Relaxed structures from a DFT study of atomic Cl adsorbed on Si-terminated Mo3Si(110)

They can include metastable forms and reference structures, such as a clean host or a free molecule. Learned potentials proposed many of the starting structures, and made any amorphous part.

A slab (ClMo48Si24), relaxed in rev-vdW-DF2 with the first 32 atoms held:
73
Lattice="11.9807 0 0 -3.9936 11.2955 0 0 0 22.5" pbc="T T F"
Si 5.99 0 6
Si 9.984 1.412 6
Si 1.997 2.824 6
Si 5.99 4.236 6
Si -1.997 5.648 6
Si 1.997 7.06 6
Si 5.99 8.472 6
Si -1.997 9.884 6
Mo 0.499 0.706 6.865
Mo 3.494 0.706 6.865
Mo -0.499 3.53 6.865
Mo 8.486 3.53 6.865
Mo 4.493 6.354 6.865
Mo 7.488 6.354 6.865
Mo 0.499 9.178 6.865
Mo 3.494 9.178 6.865
Mo 7.987 0.706 7.729
Mo 5.99 2.118 7.729
Mo 3.994 3.53 7.729
Mo 1.997 4.942 7.729
Mo 0 6.354 7.729
Mo -1.997 7.766 7.729
Mo 7.987 9.178 7.729
Mo 5.99 10.589 7.729
Mo 1.498 2.118 8.594
Mo 10.483 2.118 8.594
Mo 6.489 4.942 8.594
Mo 9.485 4.942 8.594
Mo 2.496 7.766 8.594
Mo 5.491 7.766 8.594
Mo -1.498 10.589 8.594
Mo 1.498 10.589 8.594
Si 0.01 0.016 9.445
Si 3.983 1.4 9.442
Si 7.989 2.828 9.447
Si -0.003 4.223 9.434
Si 4.002 5.657 9.437
Si 7.979 7.045 9.435
Si 0.009 8.486 9.435
Si 3.986 9.872 9.438
Mo 9.424 0.635 10.323
Mo 6.538 0.794 10.315
Mo 5.445 3.439 10.325
Mo 2.555 3.611 10.32
Mo 1.437 6.268 10.319
Mo -1.437 6.443 10.315
Mo -2.555 9.094 10.316
Mo 6.555 9.26 10.311
Mo 9.995 3.541 11.128
Mo 1.993 0.702 11.168
Mo -0.002 2.123 11.176
Mo 7.994 4.944 11.158
Mo 5.991 6.352 11.161
Mo 3.989 7.755 11.156
Mo 1.988 9.171 11.159
Mo -0.001 10.585 11.162
Mo 4.43 10.493 12.037
Mo 4.446 2.038 12.108
Mo 7.564 2.248 12.124
Mo 0.455 4.878 12.109
Mo 3.54 5.005 12.106
Mo 8.441 7.704 12.101
Mo -0.457 7.828 12.107
Mo 7.516 10.646 12.123
Si 6.051 0.075 12.689
Si 9.98 1.352 12.724
Si 2.052 2.886 12.69
Si 5.94 4.175 12.695
Si -1.952 5.704 12.684
Si 1.948 6.993 12.69
Si 6.031 8.534 12.681
Si -2.048 9.821 12.69
Cl 8.837 2.17 14.485

A slab (ClMo48Si24), relaxed in rev-vdW-DF2 with the first 32 atoms held:
73
Lattice="11.9807 0 0 -3.9936 11.2955 0 0 0 22.5" pbc="T T F"
Si 5.99 0 6
Si 9.984 1.412 6
Si 1.997 2.824 6
Si 5.99 4.236 6
Si -1.997 5.648 6
Si 1.997 7.06 6
Si 5.99 8.472 6
Si -1.997 9.884 6
Mo 0.499 0.706 6.865
Mo 3.494 0.706 6.865
Mo -0.499 3.53 6.865
Mo 8.486 3.53 6.865
Mo 4.493 6.354 6.865
Mo 7.488 6.354 6.865
Mo 0.499 9.178 6.865
Mo 3.494 9.178 6.865
Mo 7.987 0.706 7.729
Mo 5.99 2.118 7.729
Mo 3.994 3.53 7.729
Mo 1.997 4.942 7.729
Mo 0 6.354 7.729
Mo -1.997 7.766 7.729
Mo 7.987 9.178 7.729
Mo 5.99 10.589 7.729
Mo 1.498 2.118 8.594
Mo 10.483 2.118 8.594
Mo 6.489 4.942 8.594
Mo 9.485 4.942 8.594
Mo 2.496 7.766 8.594
Mo 5.491 7.766 8.594
Mo -1.498 10.589 8.594
Mo 1.498 10.589 8.594
Si 0.008 0.013 9.439
Si 3.985 1.395 9.439
Si 7.997 2.836 9.439
Si -0.005 4.228 9.45
Si 4.006 5.658 9.437
Si 7.974 7.046 9.439
Si 0.006 8.487 9.437
Si 3.986 9.872 9.438
Mo 9.424 0.621 10.322
Mo 6.55 0.788 10.318
Mo 5.435 3.441 10.316
Mo 2.558 3.608 10.309
Mo 1.448 6.284 10.326
Mo -1.445 6.439 10.309
Mo -2.561 9.095 10.316
Mo 6.547 9.262 10.318
Mo 1.997 0.706 11.164
Mo -0.001 2.113 11.165
Mo 9.98 3.527 11.165
Mo 7.987 4.942 11.164
Mo 5.985 6.354 11.163
Mo 3.985 7.767 11.155
Mo 2.001 9.169 11.155
Mo 0.002 10.585 11.163
Mo 4.444 2.053 12.105
Mo 7.529 2.177 12.11
Mo 0.468 4.898 12.07
Mo 3.53 5.012 12.083
Mo 8.441 7.698 12.105
Mo -0.445 7.822 12.083
Mo 4.446 10.523 12.111
Mo 7.53 10.648 12.111
Si 6.031 0.06 12.686
Si 9.937 1.345 12.693
Si 2.04 2.898 12.687
Si 5.939 4.173 12.683
Si -1.941 5.714 12.687
Si 6.033 8.53 12.686
Si -2.039 9.814 12.683
Si 1.984 7.041 12.818
Cl 2.242 7.407 14.899
